Relaxed structures: amorphous SiO2/HfO2 with an oxide layer of 50% Ac and 50% Pm

Each slab has the added oxide between SiO2 below and HfO2 above. Learned potentials melted, quenched and relaxed it. DFT then relaxed only its middle, for up to 12 steps.

A slab (Ac4Hf24O108Pm4Si24), relaxed in r2SCAN:
164
Lattice="10.5 0 0 0 10.5 0 0 0 30" pbc="T T F"
O 0.076 7.246 5.302
O 2.615 6.814 5.478
O 7.717 6.801 5.832
O 3.907 4.44 5.883
O 1.752 9.341 5.944
O 5.443 2.107 5.969
O 6.523 4.466 6.02
O 3.986 0.092 6.129
O 5.176 6.732 6.121
Si 1.427 7.761 6.054
Si 9.23 7.217 6.232
Si 3.738 6.014 6.311
O 6.92 10.473 6.315
Si 5.208 3.607 6.446
O 9.103 8.836 6.417
Si 5.449 0.635 6.648
Si 6.545 5.991 6.588
Si 2.524 10.424 6.876
O 1.488 1.186 7.102
Si 8.323 10.082 7.085
O 9.348 0.839 7.287
O 10.342 3.313 7.316
O 9.539 5.99 7.276
O 1.266 7.563 7.671
Si 0.108 1.765 7.796
O 3.376 6.123 7.896
O 5.057 3.62 8.062
Si 10.142 4.735 8.096
O 6.45 5.825 8.238
O 5.37 0.556 8.268
O 2.964 9.984 8.395
O 7.96 9.428 8.512
O 1.083 5.178 8.707
Si 2.001 6.512 8.667
Si 5.653 4.68 9.126
Si 4.172 0.146 9.274
O 0.508 1.704 9.366
O 9.338 4.493 9.454
O 3.323 1.417 9.876
O 6.606 3.79 10.076
O 4.541 5.302 10.148
Si 8.031 9.076 10.087
O 2.429 6.902 10.174
Si 1.766 1.461 10.409
O 4.649 9.658 10.42
O 6.78 8.038 10.46
O 9.38 8.573 10.828
O 7.276 10.314 10.937
O 1.462 0.029 11.113
Si 3.465 6.006 11.136
Si 6.017 9.298 11.17
Ac 0.081 4.504 11.422
O 1.635 2.629 11.484
Si 6.341 3.489 11.631
O 2.524 5.051 12.002
O 5.002 2.777 12.099
O 7.64 2.597 12.168
O 4.33 6.938 12.181
O 6.55 4.931 12.424
Si 9.625 8.225 12.454
O 2.716 8.816 12.611
Si 1.617 10.009 12.623
O 10.195 6.712 12.682
O 5.505 9.16 12.71
Si 4.138 8.27 13.052
O 0.246 9.277 13.056
Pm 3.113 3.094 13.306
O 8.324 8.484 13.342
O 2.186 0.589 13.684
Si 7.628 2.243 13.739
Si 6.128 4.999 13.984
O 0.892 3.546 14.103
O 9.177 2.087 14.15
O 6.727 1.028 14.339
O 4.566 4.732 14.325
O 6.873 3.522 14.549
O 4.261 8.389 14.675
O 6.517 6.344 14.765
Pm 6.823 9.05 14.807
Si 10.282 2.881 15.054
Ac 0.207 6.362 15.232
O 3.803 2.145 15.535
Pm 3.143 10.422 15.653
O 9.663 4.175 15.823
Hf 5.787 2.111 15.976
O 2.148 5.46 16.171
Ac 4.419 6.325 16.249
O 0.204 1.816 16.273
O 8.67 9.461 16.459
O 5.338 0.186 16.598
O 1.998 8.731 16.738
O 7.778 2.085 16.753
O 8.902 6.596 16.798
O 6.175 8.218 17.014
O 5.621 3.846 17.05
Hf 9.132 0.75 17.285
Ac 2.009 3.616 17.672
Pm 8.493 4.159 17.784
Hf 8.081 8.009 17.771
O 3.383 0.129 18.421
Hf 5.411 9.56 18.445
O 7.322 0.015 18.497
O 0.211 10.271 18.51
O 0.079 4.823 18.57
O 3.716 5.389 18.57
O 6.901 5.685 18.553
Hf 1.952 9.117 18.628
O 9.247 1.938 19.027
Hf 5.418 4.178 18.999
O 3.903 8.2 19.095
O 4.072 2.748 19.191
O 9.072 7.402 19.5
O 6.896 3.006 19.623
O 1.514 7.444 19.643
O 6.599 8.254 19.552
O 1.617 2.23 19.832
Hf 7.298 1.15 20.134
Hf 0.056 6.043 20.095
Hf 0.126 0.953 20.172
Hf 3.376 1.217 20.166
Hf 3.37 6.507 20.159
Hf 7.266 6.574 20.292
O 5.362 0.282 20.403
O 1.887 5.21 20.744
O 5.316 5.513 20.687
O 1.862 10.284 20.676
O 8.865 0.067 20.816
O 8.793 5.184 20.753
O 0.098 6.438 22.342
O 3.581 6.439 22.344
O 7.091 6.433 22.34
O 0.094 1.191 22.361
O 3.585 1.191 22.361
O 7.091 1.186 22.359
O 7.092 3.904 22.545
O 0.095 9.163 22.544
O 3.591 9.163 22.544
O 7.093 9.159 22.538
O 0.093 3.909 22.554
O 3.593 3.91 22.554
Hf 1.842 5.026 22.833
Hf 5.343 5.021 22.828
Hf 8.843 5.02 22.828
Hf 1.843 10.282 22.842
Hf 5.343 10.276 22.837
Hf 8.844 10.276 22.837
Hf 0.092 2.439 23.949
Hf 3.592 2.44 23.948
Hf 7.092 2.437 23.945
Hf 0.094 7.686 23.929
Hf 3.591 7.688 23.93
Hf 7.093 7.685 23.924
O 1.842 1.144 24.324
O 5.343 1.141 24.314
O 8.842 1.139 24.317
O 1.841 6.394 24.308
O 5.341 6.392 24.295
O 8.844 6.389 24.296
O 1.843 3.588 24.367
O 5.346 3.586 24.367
O 8.839 3.584 24.366
O 1.843 8.836 24.361
O 5.345 8.832 24.356
O 8.841 8.829 24.354

A slab (Ac4Hf24O108Pm4Si24), relaxed in r2SCAN:
164
Lattice="10.5 0 0 0 10.5 0 0 0 30" pbc="T T F"
O 3.533 9.895 5.343
O 1.272 0.677 5.431
O 3.287 2.171 5.398
O 3.229 7.18 5.692
O 9.991 2.781 5.785
Si 2.821 0.724 5.946
O 2.45 4.68 5.909
O 9.232 0.253 6.135
O 5.011 3.895 6.086
Si 0.002 1.269 6.192
O 7.404 2.807 6.242
Si 3.462 3.5 6.305
Si 3.416 8.642 6.373
Si 2.376 6.126 6.603
Si 8.826 3.444 6.713
O 8.62 5.064 6.812
O 0.836 6.633 6.765
Si 6.089 3.212 7.09
O 1.993 8.897 7.169
O 4.726 8.61 7.306
O 7.237 9.408 7.26
Si 8.752 9.887 7.434
O 6.768 6.92 7.506
O 3.221 0.674 7.552
O 9.786 8.64 7.606
Si 0.744 7.982 7.696
O 0.48 1.343 7.752
O 5.498 1.942 7.912
O 3.233 3.182 7.904
Si 7.53 5.58 7.928
Si 6.188 8.374 7.924
O 6.457 4.384 8.141
O 3.021 6.167 8.118
O 9.069 2.975 8.255
Si 3.953 1.817 8.454
O 8.807 0.345 8.753
Si 9.789 1.639 8.812
O 1.172 7.616 9.229
O 7.947 5.804 9.508
Si 2.596 6.864 9.5
O 6.12 8.811 9.478
O 4.019 1.445 9.977
O 3.778 7.836 9.953
O 10.213 1.792 10.375
Si 5.188 8.181 10.649
O 2.475 5.813 10.71
Si 7.071 5.688 10.878
O 6.07 4.404 11.054
O 6.081 6.933 11.145
O 0.144 6.449 11.607
Ac 5.607 1.002 11.677
O 7.683 10.407 11.704
O 4.812 9.193 11.833
Si 10.495 1.499 11.952
O 3.822 3.301 12.074
O 8.172 5.599 12.085
Si 1.622 5.985 12.064
O 1.605 1.793 12.197
Si 5.215 4.101 12.435
O 10.241 10.404 12.433
O 1.472 4.452 12.642
Si 9.383 6.579 12.598
O 8.871 8.104 12.553
Si 8.708 9.714 12.664
Si 2.377 3.091 12.812
O 9.671 2.322 13.047
O 6.115 3.026 13.224
O 4.858 5.459 13.221
O 2.218 6.881 13.268
Pm 3.577 8.857 13.785
O 9.816 6.075 14.07
O 5.165 0.222 14.342
O 8.362 9.925 14.267
O 2.531 3.014 14.4
Ac 8.2 3.641 14.447
Si 5.429 6.16 14.599
O 5.188 7.729 14.666
O 6.973 5.771 14.792
Pm 0.101 0.189 15.056
Pm 1.475 5.169 15.105
O 2.296 10.056 15.199
Hf 6.722 10.47 15.552
O 4.408 5.459 15.74
O 7.808 1.644 16.056
O 9.972 4.243 16.083
Ac 8.785 7.221 16.121
Ac 3.437 1.551 16.229
O 10.259 9.053 16.439
O 0.833 1.535 16.61
O 5.658 3.349 16.755
O 1.367 6.649 16.801
O 7.104 8.921 16.823
O 5.652 0.658 17.127
O 2.029 3.999 17.078
Si 5.144 4.849 17.062
O 6.437 5.761 17.397
Hf 0.295 3.163 17.522
Pm 1.542 8.982 17.909
Hf 6.795 2.082 17.95
O 4.095 4.781 18.323
O 2.909 0.359 18.354
Hf 2.099 5.764 18.426
O 3.33 7.497 18.455
O 8.227 3.847 18.626
O 8.526 7.45 18.654
O 7.893 0.487 18.77
Hf 7.028 9.084 18.857
O 0.579 4.504 19.177
Hf 7.248 5.73 19.212
O 10.34 2.067 19.313
O 5.261 2.177 19.355
O 0.889 7.108 19.421
O 6.128 7.348 19.672
O 0.066 9.553 19.656
O 5.311 9.648 19.661
Hf 3.906 0.584 19.996
Hf 9.341 0.558 20.186
Hf 9.513 3.791 20.245
Hf 4.336 3.916 20.24
Hf 4.213 7.736 20.175
Hf 9.78 7.728 20.248
O 6.093 4.687 20.321
O 3.25 5.754 20.592
O 3.072 2.334 20.739
O 8.754 5.752 20.668
O 8.226 9.226 20.687
O 3.017 9.293 20.734
O 8.322 2.254 20.842
O 4.302 0.515 22.362
O 9.553 0.505 22.376
O 4.303 4.012 22.363
O 9.555 4.007 22.379
O 4.304 7.514 22.359
O 9.555 7.509 22.379
O 1.775 0.509 22.558
O 7.027 0.518 22.569
O 1.777 4.012 22.561
O 7.029 4.015 22.567
O 1.774 7.512 22.556
O 7.031 7.517 22.568
Hf 2.894 2.262 22.843
Hf 2.893 5.764 22.843
Hf 2.893 9.262 22.841
Hf 8.145 2.265 22.863
Hf 8.146 5.765 22.863
Hf 8.145 9.268 22.862
Hf 5.555 7.517 23.948
Hf 0.313 0.508 23.956
Hf 5.554 0.517 23.951
Hf 0.315 4.009 23.958
Hf 5.555 4.016 23.95
Hf 0.313 7.51 23.958
O 4.264 2.269 24.319
O 9.523 2.259 24.332
O 4.263 5.769 24.317
O 9.518 5.758 24.336
O 4.263 9.266 24.315
O 9.518 9.265 24.335
O 1.465 2.258 24.375
O 6.705 2.268 24.385
O 1.461 5.763 24.375
O 6.703 5.767 24.38
O 1.462 9.257 24.375
O 6.703 9.268 24.381

A slab (Ac4Hf24O108Pm4Si24), relaxed in r2SCAN:
164
Lattice="10.5 0 0 0 10.5 0 0 0 30" pbc="T T F"
O 6.418 1.572 5.452
O 6.151 4.342 5.477
O 4.098 6.416 5.453
O 1.29 6.825 5.497
O 8.534 3.008 5.625
O 9.166 7.465 5.597
O 7.341 9.453 5.758
O 0.769 2.7 6.024
Si 6.956 3.012 6.021
O 6.619 6.899 6.029
O 4.811 10.078 6.017
O 10.021 4.987 6.086
Si 5.498 5.743 6.085
Si 6.309 0.128 6.211
Si 10.364 6.546 6.227
Si 2.75 7.057 6.192
Si 7.791 7.989 6.311
Si 9.867 3.431 6.432
O 2.774 8.665 6.423
O 2.642 0.963 6.482
Si 3.431 10.082 6.845
Si 2.055 2.389 6.98
O 3.116 3.634 7
O 5.06 5.32 7.591
O 2.64 6.227 7.585
O 6.863 2.955 7.654
O 6.517 0.387 7.796
O 10.346 6.828 7.838
Si 3.524 4.917 7.944
O 8.091 8.083 7.919
O 9.66 3.035 8.007
O 1.585 2.335 8.538
O 3.594 10.123 8.452
Si 6.589 1.735 8.681
Si 9.029 7.041 8.758
O 8.13 5.674 8.932
Si 0.3 3.085 9.16
O 4.171 7.573 9.44
O 5.248 1.934 9.627
O 0.561 4.586 9.593
O 3.457 4.926 9.574
O 1.672 8.616 9.61
Si 3.266 8.944 9.578
O 7.773 1.767 9.813
O 9.806 7.503 10.097
Si 4.246 6.182 10.336
O 10.441 2.125 10.402
O 5.785 5.629 10.413
Si 7.395 5.566 10.414
Si 0.417 8.578 10.672
O 8.114 4.23 11.043
O 3.629 9.489 11.052
O 10.218 9.903 11.136
Si 7.778 2.625 11.167
Si 5.071 1.859 11.283
Pm 1.201 5.586 11.381
O 7.819 6.754 11.454
O 3.379 6.389 11.672
O 5.65 0.378 11.76
O 6.333 2.746 11.88
Si 0.001 2.211 11.993
O 3.7 2.263 11.956
O 0.915 7.791 12.062
Si 4.818 9.568 12.126
O 5.766 8.249 12.194
O 8.843 2.11 12.315
O 0.452 3.706 12.483
Si 7.058 7.411 12.742
O 0.851 1.251 12.932
O 6.533 6.046 13.503
Ac 10.318 9.583 13.51
O 4.091 9.626 13.564
O 4.031 4.837 13.738
O 8.007 8.257 13.717
Pm 2.49 2.991 13.773
Pm 8.413 3.993 13.968
Pm 2.955 7.001 14.147
O 1.303 5.502 14.254
Si 5.417 5.232 14.431
O 6.332 4 14.903
O 1.95 9.262 14.886
Si 3.354 10.086 14.947
O 3.274 1.171 15.257
O 8.476 2.27 15.348
O 0.981 2.513 15.571
O 4.947 6.333 15.561
O 9.149 4.991 15.725
O 9.706 10.201 15.876
O 10.26 7.494 16.004
Hf 0.445 5.62 16.102
O 4.216 9.322 16.094
Ac 8.049 8.432 16.323
O 3.881 3.695 16.433
O 2.373 6.694 16.437
Hf 9.969 1.558 16.494
O 6.749 0.117 16.719
Ac 6.642 2.736 16.953
Hf 2.484 2.272 17.089
Hf 3.837 5.49 17.199
O 1.458 4.119 17.367
Ac 1.148 8.854 17.468
O 1.173 0.831 17.582
Hf 5.133 10.146 17.636
O 4.394 1.458 17.946
O 8.973 2.293 18.15
O 5.674 5.238 18.089
O 9.234 8.901 18.374
O 0.002 5.8 18.58
O 3.438 9.155 18.696
O 3.023 5.681 19.051
O 2.627 2.776 19.235
O 6.181 9.245 19.205
Hf 1.494 4.511 19.297
O 6.495 2.029 19.456
O 7.572 6.934 19.769
Hf 4.454 2.204 19.975
Hf 8.373 2.26 20.048
Hf 6.034 5.552 19.978
O 7.699 4.332 20.081
Hf 9.213 5.748 20.125
Hf 8.411 8.926 20.098
Hf 4.444 8.986 20.285
O 8.974 0.375 20.437
O 10.322 3.972 20.601
O 4.955 3.963 20.703
O 4.994 7.166 20.723
O 9.904 7.568 20.729
O 4.674 0.414 20.754
O 3.525 2.147 22.331
O 8.775 2.147 22.334
O 3.525 5.649 22.331
O 8.775 5.647 22.333
O 3.526 9.147 22.331
O 8.776 9.145 22.333
O 0.803 2.144 22.533
O 6.054 2.146 22.529
O 0.803 5.643 22.531
O 6.054 5.645 22.528
O 0.804 9.144 22.53
O 6.054 9.146 22.527
Hf 4.943 0.397 22.815
Hf 10.193 0.392 22.818
Hf 4.942 3.897 22.814
Hf 10.191 3.893 22.819
Hf 4.941 7.396 22.813
Hf 10.191 7.393 22.818
Hf 2.279 2.143 23.918
Hf 7.528 2.144 23.919
Hf 2.279 5.643 23.918
Hf 7.528 5.645 23.918
Hf 2.28 9.142 23.917
Hf 7.527 9.145 23.917
O 1.134 0.392 24.343
O 3.576 0.395 24.287
O 6.383 0.396 24.34
O 8.825 0.394 24.291
O 1.133 3.894 24.346
O 3.574 3.895 24.286
O 6.383 3.897 24.342
O 8.824 3.897 24.292
O 1.135 7.393 24.343
O 3.575 7.396 24.289
O 6.383 7.396 24.34
O 8.824 7.396 24.293

A slab (Ac4Hf24O108Pm4Si24), relaxed in r2SCAN:
164
Lattice="10.5 0 0 0 10.5 0 0 0 30" pbc="T T F"
O 2.559 4.74 5.414
O 4.433 6.752 5.428
O 5.259 4.156 5.484
O 10.474 4.151 5.751
Si 4.066 5.213 5.862
O 2.59 8.597 5.861
O 5.133 9.379 5.924
O 5.955 1.586 5.969
O 10.284 9.016 6.139
O 7.864 3.404 6.162
Si 6.244 3.152 6.348
Si 4.122 8.143 6.267
Si 1.242 4.993 6.366
O 0.971 6.608 6.397
O 7.634 10.082 6.425
Si 6.064 0.06 6.582
Si 1.165 8.214 6.568
Si 9.262 3.897 6.826
Si 8.955 9.348 7.064
O 3.843 5.244 7.461
O 9.126 5.378 7.468
O 8.441 7.936 7.638
O 5.896 3.523 7.894
O 1.379 4.453 7.918
O 4.256 7.725 7.865
O 9.848 2.943 8.041
O 5.434 0.229 8.082
O 1.408 8.662 8.101
O 6.817 6.023 8.242
Si 8.358 6.497 8.318
O 9.446 10.3 8.278
Si 3.867 6.323 8.655
Si 0.545 3.571 9.015
Si 6.134 4.733 8.956
O 2.185 0.267 9.334
O 2.468 6.559 9.409
Si 1.159 9.532 9.469
Si 5.893 9.778 9.527
Si 8.948 0.23 9.743
O 4.872 5.475 9.684
O 9.011 6.72 9.774
O 5.888 8.217 9.786
O 1.384 2.575 9.889
O 7.477 10.158 9.924
O 7.285 4.214 10.039
O 10.293 4.463 10.137
O 8.874 1.775 10.251
O 10.299 9.958 10.359
Si 2.304 1.429 10.472
O 6.286 2.084 10.691
O 4.952 10.397 10.711
O 3.698 2.103 10.823
Si 7.701 2.818 10.884
Si 9.783 5.797 10.915
Si 2.13 7.02 10.915
O 1.842 8.737 10.853
Si 5.044 1.358 11.391
O 0.675 6.535 11.37
O 1.674 0.764 11.843
Ac 6.62 6.812 11.844
O 3.339 6.773 11.855
O 8.763 5.689 12.093
O 8.142 2.957 12.406
Si 1.745 9.704 12.385
O 5.152 1.399 12.978
O 5.577 5.102 13.051
O 3.062 9.409 13.184
O 0.384 9.47 13.201
Pm 9.647 1.501 13.607
O 5.639 7.944 13.961
Ac 3.631 6.389 14.136
Pm 6.256 3.304 14.193
O 8.694 7.602 14.16
O 7.747 1.504 14.524
Pm 4.129 0.166 14.74
O 2.294 4.488 14.977
Hf 10.392 8.48 15.014
O 4.042 2.346 15.184
O 1.603 7.469 15.304
O 7.999 5.066 15.395
Si 8.261 6.656 15.398
O 9.548 10.319 15.357
Si 5.829 8.323 15.508
O 0.155 2.255 15.551
O 6.28 9.876 15.626
Si 3.447 3.701 15.819
O 4.789 4.668 15.851
O 2.196 10.193 16.007
O 6.909 7.279 16.175
O 4.322 8.28 16.206
O 9.568 7.002 16.345
Hf 7.787 0.636 16.356
Ac 0.345 4.601 16.668
Hf 0.55 0.692 16.759
O 6.902 2.419 16.778
Hf 2.323 8.359 17.107
O 0.329 8.986 17.142
O 2.65 3.48 17.224
Pm 6.568 5.053 17.413
O 9.319 0.768 17.854
O 6.96 0.072 18.151
O 1.372 6.674 18.156
O 8.589 5.959 18.335
O 4.614 1.107 18.402
O 1.569 1.262 18.388
O 5.17 6.571 18.514
Hf 9.753 7.66 18.586
Hf 6.401 2.008 18.729
O 5.126 3.662 18.83
Hf 3.229 2.431 18.911
O 2.812 9.204 18.872
O 7.726 3.52 19.097
O 0.168 4.277 19.133
O 8.11 8.601 19.214
Ac 5.266 9.214 19.466
O 10.489 9.165 19.76
Hf 8.721 10.472 19.755
Hf 1.537 5.536 19.944
O 2.983 4.128 19.989
Hf 8.697 4.914 20.01
Hf 4.825 5.347 20.015
Hf 1.49 10.475 20.026
O 6.994 1.011 20.439
O 10.216 6.496 20.423
O 10.307 1.089 20.497
O 3.097 1.179 20.524
O 6.816 5.872 20.493
O 3.284 6.602 20.512
O 1.544 5.128 22.116
O 5.046 5.129 22.117
O 8.547 5.128 22.115
O 1.546 10.377 22.118
O 5.044 10.378 22.118
O 8.547 10.378 22.118
O 1.546 2.403 22.31
O 5.046 2.404 22.312
O 8.543 2.404 22.31
O 1.545 7.655 22.308
O 5.045 7.655 22.311
O 8.545 7.654 22.31
Hf 3.295 1.288 22.601
Hf 6.794 1.289 22.601
Hf 10.294 1.289 22.6
Hf 3.295 6.54 22.599
Hf 6.795 6.54 22.599
Hf 10.294 6.539 22.598
Hf 1.546 3.875 23.699
Hf 5.046 3.875 23.7
Hf 8.545 3.875 23.699
Hf 1.545 9.124 23.7
Hf 5.046 9.125 23.701
Hf 8.546 9.125 23.701
O 3.295 2.728 24.125
O 6.795 2.727 24.128
O 10.294 2.728 24.122
O 3.294 5.169 24.073
O 6.797 5.168 24.073
O 10.294 5.169 24.073
O 3.294 7.977 24.125
O 6.796 7.976 24.127
O 10.296 7.977 24.124
O 3.295 10.419 24.076
O 6.795 10.418 24.075
O 10.296 10.419 24.075

A slab (Ac4Hf24O108Pm4Si24), relaxed in r2SCAN:
164
Lattice="10.5 0 0 0 10.5 0 0 0 29" pbc="T T F"
O 8.712 0.802 5.059
O 3.571 0.845 5.226
O 0.924 1.578 5.173
O 3.072 6.178 5.214
O 9.361 3.34 5.301
O 2.744 3.464 5.314
O 8.337 8.736 5.5
O 6.132 10.405 5.457
Si 9.87 1.815 5.638
O 0.664 5.128 5.622
Si 2.43 1.911 5.742
O 8.807 6.131 5.71
O 4.128 8.732 5.684
Si 7.721 10.218 5.802
Si 2.249 4.91 5.863
Si 9.651 4.77 6.044
Si 4.583 10.281 5.984
Si 3.612 7.319 6.271
Si 8.448 7.494 6.54
O 4.711 6.505 7.149
O 9.931 1.533 7.242
O 7.008 7.413 7.234
O 2.352 7.602 7.28
O 2.51 1.845 7.37
O 7.852 10.403 7.415
O 2.392 4.998 7.488
O 4.439 0.126 7.586
O 9.295 4.494 7.617
O 9.434 7.773 7.818
O 7.606 2.42 7.911
O 6.715 4.896 7.999
Si 6.062 6.389 8.009
Si 8.604 1.15 8.096
Si 2.115 6.365 8.319
Si 3.667 1.329 8.388
Si 7.96 3.932 8.369
O 4.771 2.489 8.764
O 0.678 6.402 9.055
Si 9.954 7.389 9.248
O 3.145 0.429 9.574
O 9.055 0.696 9.584
O 3.124 6.446 9.593
O 6.108 6.878 9.587
O 2.389 3.051 10.011
O 8.13 3.818 9.982
O 8.761 6.631 10.056
O 10.227 8.748 10.126
O 7.641 9.01 10.097
Si 3.973 3.067 10.224
Si 9.011 9.817 10.431
Si 7.361 7.437 10.451
O 4.354 4.518 10.835
Si 3.642 0.294 11.083
Si 3.307 5.809 11.087
O 4.155 1.891 11.49
O 4.765 9.809 11.547
Si 8.284 3.771 11.589
O 2.169 10.45 11.662
O 1.88 5.396 11.794
Ac 1.098 3.096 12.008
O 9.575 4.658 11.995
O 9.125 10.186 12.005
O 8.776 2.264 12.07
O 7.38 7.283 12.056
O 3.903 6.779 12.218
O 6.903 4.15 12.355
Si 8.35 0.871 12.85
Pm 9.62 6.796 12.769
O 6.817 0.587 12.975
Si 1.849 9.887 13.147
O 1.164 8.426 13.185
Ac 5.413 8.309 13.266
O 0.975 0.815 13.51
Si 6.711 4.471 13.974
O 3.244 10.034 13.98
Pm 4.995 1.353 14.09
Pm 2.284 6.321 14.093
O 1.881 3.965 14.2
O 9.046 0.959 14.349
O 8.059 5.322 14.329
O 5.395 5.277 14.448
O 6.677 2.998 14.708
O 10.434 6.385 14.792
Si 0.111 0.867 14.879
O 3.944 7.474 15.151
O 5.711 9.856 15.262
O 0.615 10.045 15.609
O 3.393 1.973 15.705
O 0.236 2.232 15.738
O 8.739 8.468 15.846
Hf 2.049 3.342 16.046
Hf 8.796 6.262 16.014
O 6.835 6.986 16.153
Pm 8.285 2.505 16.298
Hf 5.001 6.132 16.336
O 2.832 5.32 16.412
Ac 3.32 9.663 16.483
Hf 6.842 9.157 16.781
O 8.013 0.342 17
O 9.024 4.542 17.016
O 1.532 8.049 17.065
Hf 10.192 9.008 17.103
O 5.739 4.57 17.506
O 5.001 7.841 17.614
O 9.949 6.941 17.734
O 5.496 0.026 17.816
O 0.968 4.11 17.82
Hf 1.515 6.148 17.9
O 0.034 0.27 18.038
O 2.856 1.335 18.619
O 8.204 8.654 18.572
O 8.138 2.869 18.755
Hf 9.864 3.988 19.109
O 2.892 6.456 19.145
Hf 6.431 4.224 19.273
Hf 4.526 0.562 19.418
O 3.083 9.448 19.356
Hf 1.309 0.403 19.486
Ac 8.15 0.504 19.476
O 8.164 5.429 19.48
Hf 4.351 7.693 19.54
Hf 9.109 7.169 19.608
O 0.231 5.793 19.849
O 5.713 2.263 19.93
O 0.235 2.212 19.964
O 5.546 5.908 19.994
O 0.188 9.189 20.039
O 5.629 9.331 20.09
O 4.219 0.531 21.642
O 9.471 0.526 21.64
O 4.22 4.019 21.633
O 9.474 4.037 21.632
O 4.225 7.508 21.638
O 9.477 7.537 21.631
O 1.498 0.528 21.846
O 6.743 0.529 21.836
O 1.496 4.03 21.834
O 6.748 4.028 21.82
O 1.504 7.531 21.831
O 6.75 7.524 21.822
Hf 0.385 2.28 22.125
Hf 5.628 2.28 22.122
Hf 0.384 5.783 22.118
Hf 5.629 5.775 22.116
Hf 0.384 9.278 22.129
Hf 5.636 9.274 22.12
Hf 2.969 0.526 23.23
Hf 8.216 0.53 23.221
Hf 2.968 4.026 23.221
Hf 8.213 4.032 23.212
Hf 2.968 7.522 23.223
Hf 8.218 7.528 23.213
O 4.258 2.279 23.598
O 7.066 2.285 23.645
O 9.504 2.286 23.587
O 4.258 5.766 23.593
O 7.063 5.779 23.642
O 9.505 5.787 23.583
O 4.26 9.27 23.587
O 7.069 9.276 23.644
O 9.508 9.279 23.596
O 1.817 2.281 23.655
O 1.815 5.78 23.65
O 1.82 9.272 23.66

A slab (Ac4Hf24O108Pm4Si24), relaxed in r2SCAN:
164
Lattice="10.5 0 0 0 10.5 0 0 0 30" pbc="T T F"
O 4.519 5.859 5.326
O 4.384 8.617 5.428
O 6.736 7.377 5.465
O 4.951 3.143 5.661
O 8.844 5.83 5.803
Si 5.155 7.275 5.849
O 5.227 0.574 5.863
O 8.979 3.137 6.002
O 2.621 10.382 6.115
O 0.638 4.596 6.26
Si 4.517 4.554 6.317
Si 4.161 9.939 6.334
Si 8.043 7.101 6.4
O 8.569 0.456 6.508
Si 9.541 4.578 6.519
O 9.036 8.365 6.462
O 1.422 2.11 6.57
Si 5.426 1.963 6.678
Si 8.461 1.982 7.024
O 3.075 4.313 7.01
Si 1.624 3.633 7.124
Si 1.598 0.597 7.15
O 6.899 2.22 7.243
Si 9.264 9.726 7.298
O 0.322 10.137 7.343
O 5.689 4.797 7.424
O 5.017 7.252 7.475
O 7.51 6.721 7.897
O 4.508 1.939 8.031
O 4.37 9.854 7.974
O 9.303 4.631 8.152
Si 6.006 6.187 8.196
O 9.339 2.092 8.405
O 2.257 0.732 8.629
O 1.1 3.578 8.677
Si 3.866 0.668 8.815
O 8.564 9.489 8.766
Si 10.008 3.449 9.037
O 6.017 5.754 9.769
O 4.768 3.308 10.343
O 4.168 0.728 10.356
Si 8.581 9.636 10.418
O 3.567 5.698 10.519
O 9.826 3.774 10.595
Si 4.957 4.875 10.668
O 7.378 0.227 10.866
O 10.041 10.13 10.895
O 8.201 8.167 10.999
Pm 1.722 10.192 11.241
O 2.752 8.183 11.286
Si 4.064 2.174 11.381
O 2.427 1.894 11.479
Si 2.778 6.633 11.604
Ac 8.226 6.117 11.936
Si 6.848 1.095 12.132
O 1.37 5.998 12.061
O 5.66 5.114 12.177
O 5.244 1.508 12.319
O 7.586 2.531 12.409
Ac 0.993 3.562 12.43
O 3.606 3.642 12.524
O 3.636 6.363 13.076
Si 4.377 4.853 13.281
O 7.199 0.34 13.549
O 2.009 10.287 13.49
O 9.871 6.113 13.826
O 7.868 7.641 14.036
O 9.901 2.135 14.123
Hf 7.776 2.329 14.389
Pm 1.566 6.863 14.425
O 7.523 4.335 14.648
O 1.73 4.623 14.659
O 4.61 4.571 14.813
Ac 5.952 9.036 14.789
Si 2.305 0.427 14.924
O 2.509 2.095 14.902
Si 9.107 7.048 14.914
O 6.345 1.722 15.644
Si 10.339 1.659 15.613
O 10.249 7.993 15.591
Si 2.044 3.45 15.717
O 6.015 6.562 15.723
O 3.456 10.136 15.716
O 0.84 0.389 15.789
Si 7.158 5.366 15.882
O 3.15 7.034 16.13
O 8.566 6.149 16.191
O 8.911 1.482 16.343
O 0.546 2.983 16.318
Hf 4.364 5.613 16.558
O 7.085 9.475 16.764
O 2.926 4.005 16.949
O 6.513 4.522 17.127
Hf 7.006 0.916 17.267
Pm 9.741 8.761 17.876
Ac 2.873 9.198 18.036
O 5.407 0.27 18.405
Pm 9.94 3.376 18.496
O 1.11 7.57 18.495
O 7.653 2.358 18.636
O 4.474 5.296 18.585
O 4.854 7.949 18.699
O 1.504 2.326 18.764
O 7.948 7.658 18.757
O 8.228 10.361 18.914
O 4.673 2.771 18.954
O 0.599 10.223 19.036
Hf 6.338 3.986 19.101
Hf 6.491 9.062 19.146
Hf 2.851 3.847 19.193
O 0.941 4.87 19.194
O 8.389 4.797 19.364
O 3.107 0.081 20.052
Hf 1.257 6.604 20.223
Hf 1.321 1.065 20.262
Hf 4.706 1.22 20.289
Hf 8.045 6.471 20.348
Hf 4.554 6.601 20.285
Hf 7.965 1.235 20.39
O 6.213 5.366 20.513
O 9.865 2.096 20.589
O 2.969 5.313 20.58
O 2.884 7.819 20.733
O 6.352 10.47 20.705
O 2.945 2.531 20.848
O 6.453 2.588 20.827
O 9.888 7.361 20.754
O 6.395 7.823 20.814
O 1.152 6.578 22.442
O 4.645 6.573 22.446
O 8.144 6.574 22.442
O 1.155 1.322 22.466
O 4.648 1.32 22.468
O 8.142 1.319 22.468
O 1.154 9.105 22.64
O 4.657 9.103 22.643
O 8.152 9.103 22.641
O 1.152 3.848 22.651
O 4.647 3.846 22.662
O 8.148 3.845 22.657
Hf 9.9 2.734 22.949
Hf 2.904 7.986 22.922
Hf 6.402 7.985 22.924
Hf 9.903 7.988 22.92
Hf 2.899 2.73 22.954
Hf 6.397 2.732 22.955
Hf 1.155 0.064 24.044
Hf 4.654 0.064 24.047
Hf 8.152 0.064 24.046
Hf 1.151 5.326 24.03
Hf 4.648 5.326 24.038
Hf 8.149 5.326 24.033
O 2.901 1.358 24.428
O 6.397 1.36 24.429
O 9.901 1.359 24.419
O 2.897 6.618 24.399
O 6.397 6.618 24.4
O 9.899 6.618 24.392
O 2.896 4.176 24.474
O 6.4 4.179 24.472
O 9.902 4.178 24.467
O 2.905 9.414 24.458
O 6.406 9.415 24.463
O 9.904 9.416 24.458
